Relaxed structures from a DFT study of P on Al's site in AlN (P63mc)

They can include metastable forms, forms that only their symmetry keeps from distorting, and reference structures, such as a clean host or a free molecule. Many lattices were held, and may come from another functional. Learned potentials proposed many of the starting structures, and made any amorphous part.

A supercell with the defect (79 Al, 80 N and 1 P atoms, charge -1, net moment 1 μB), relaxed in HSE06:
160
Lattice="-12.4285 0 0 6.2142 -5.3817 9.9579 -1.5536 13.4542 0" pbc="T T T"
Al -12.459 1.767 0.034
Al -10.886 4.469 0.007
Al -12.422 7.188 0.004
Al -9.323 7.165 0.005
Al -4.649 9.885 0.003
Al -9.341 12.527 0.001
Al -6.203 12.558 0.007
Al -3.094 12.595 0.031
P -12.828 12.791 0.088
N -7.772 -0.907 1.911
N -4.657 -0.896 1.904
N -1.554 -0.904 1.927
N -9.356 1.765 1.894
N -6.228 1.783 1.896
N -3.105 1.791 1.898
N 0.002 1.801 1.931
N -10.882 4.483 1.906
N -7.776 4.467 1.886
N -4.662 4.479 1.878
N -1.556 4.489 1.891
N -9.324 7.167 1.901
N -6.213 7.172 1.888
N -3.102 7.187 1.88
N 0.002 7.191 1.902
N -10.869 9.873 1.908
N -7.767 9.866 1.902
N -4.657 9.873 1.901
N -1.542 9.908 1.888
Al -7.787 0.88 2.495
Al -4.665 0.898 2.486
Al -1.55 0.894 2.513
Al -9.331 3.571 2.481
Al -6.216 3.579 2.468
Al -3.107 3.588 2.478
Al -0.009 3.595 2.504
Al -10.88 6.28 2.488
Al -7.768 6.267 2.466
Al -4.652 6.276 2.459
Al -1.552 6.286 2.475
Al -9.324 8.967 2.481
Al -6.212 8.97 2.474
Al -3.094 8.983 2.473
Al 0.006 8.994 2.497
Al -7.768 11.665 2.489
Al -4.664 11.664 2.503
Al -10.891 0.906 2.619
Al -10.842 11.641 2.6
Al -1.567 11.668 2.616
N 1.577 -0.91 2.719
N -6.194 -1.788 4.388
N -3.123 -1.788 4.398
N -7.772 0.898 4.402
N -4.661 0.9 4.391
N -1.557 0.899 4.414
N -9.315 3.599 4.382
N -6.211 3.581 4.367
N -3.104 3.587 4.378
N -0.016 3.611 4.404
N -7.761 6.27 4.368
N -4.651 6.267 4.353
N -1.553 6.281 4.375
N 1.549 6.275 4.385
N -9.313 8.946 4.377
N -6.21 8.971 4.375
N -3.109 8.955 4.37
N -0.002 8.97 4.4
N -9.202 -1.864 4.512
N -0.106 -1.853 4.513
N 1.548 1.019 4.516
Al 1.566 -0.905 4.751
Al -6.199 7.167 4.927
Al -7.733 -0.899 5.023
Al -4.662 -0.895 4.986
Al -1.584 -0.896 5.029
Al -9.309 1.82 5.024
Al -6.215 1.794 4.976
Al -3.111 1.799 4.986
Al -0.019 1.825 5.029
Al -7.759 4.478 4.952
Al -4.66 4.479 4.957
Al -1.564 4.497 4.984
Al 1.553 4.483 4.98
Al -9.319 7.166 4.952
Al -3.108 7.171 4.959
Al -0.003 7.173 4.979
Al -1.57 9.838 5.022
Al 1.572 9.833 5.017
Al -7.775 9.869 4.952
Al -4.649 9.869 4.956
N -6.224 -3.59 6.848
N 1.554 -0.898 6.824
N -4.661 4.471 6.842
N -9.32 7.175 6.847
N -6.195 7.165 6.811
N -3.098 7.178 6.845
N -3.099 -3.589 6.855
N -0.004 -3.615 6.912
N 3.103 -3.615 6.907
N -7.744 -0.887 6.917
N -4.664 -0.902 6.889
N -1.578 -0.889 6.921
N -6.208 1.796 6.879
N -3.115 1.797 6.886
N -0.023 1.81 6.921
N 3.129 1.811 6.917
N -7.759 4.478 6.851
N -1.56 4.49 6.886
N 1.558 4.487 6.884
N 0.003 7.165 6.882
Al 0.015 -1.79 7.424
Al 3.092 -1.788 7.42
Al 1.554 0.881 7.423
Al -7.75 6.283 7.36
Al -6.213 8.955 7.356
Al -6.211 -1.808 7.483
Al -3.116 -1.806 7.477
Al -7.755 0.903 7.486
Al -4.662 0.894 7.473
Al -1.566 0.902 7.49
Al -6.202 3.594 7.459
Al -3.116 3.595 7.478
Al -0.003 3.601 7.482
Al 3.118 3.602 7.474
Al -4.645 6.268 7.462
Al -1.562 6.284 7.479
Al 1.564 6.284 7.469
Al -3.114 8.952 7.472
Al -0.003 8.956 7.486
Al 3.107 8.964 7.463
N -4.709 -4.507 9.241
N -7.765 6.33 9.243
N 3.103 -1.788 9.348
N 1.56 0.905 9.35
N -4.535 6.205 9.282
N -1.569 -4.501 9.372
N 1.547 -4.487 9.382
N 4.638 -4.472 9.359
N -6.217 -1.819 9.383
N -3.13 -1.834 9.378
N -0.002 -1.801 9.351
N -4.664 0.885 9.375
N -1.558 0.883 9.386
N 4.672 0.904 9.381
N -6.203 3.598 9.362
N -3.096 3.562 9.377
N 0.011 3.599 9.38
N 3.133 3.626 9.374
N -1.526 6.283 9.377
N 1.579 6.296 9.374
Al -0.015 -3.595 9.947
Al 3.093 -3.575 9.947
Al -1.56 -0.922 9.941
Al 1.55 -0.896 9.928
Al 4.656 -0.9 9.945
Al 0.004 1.793 9.941
Al 3.113 1.808 9.936
Al 4.699 4.518 9.949
Al -3.124 -3.636 9.954
Al -4.645 4.515 9.955
Al -1.556 4.489 9.956
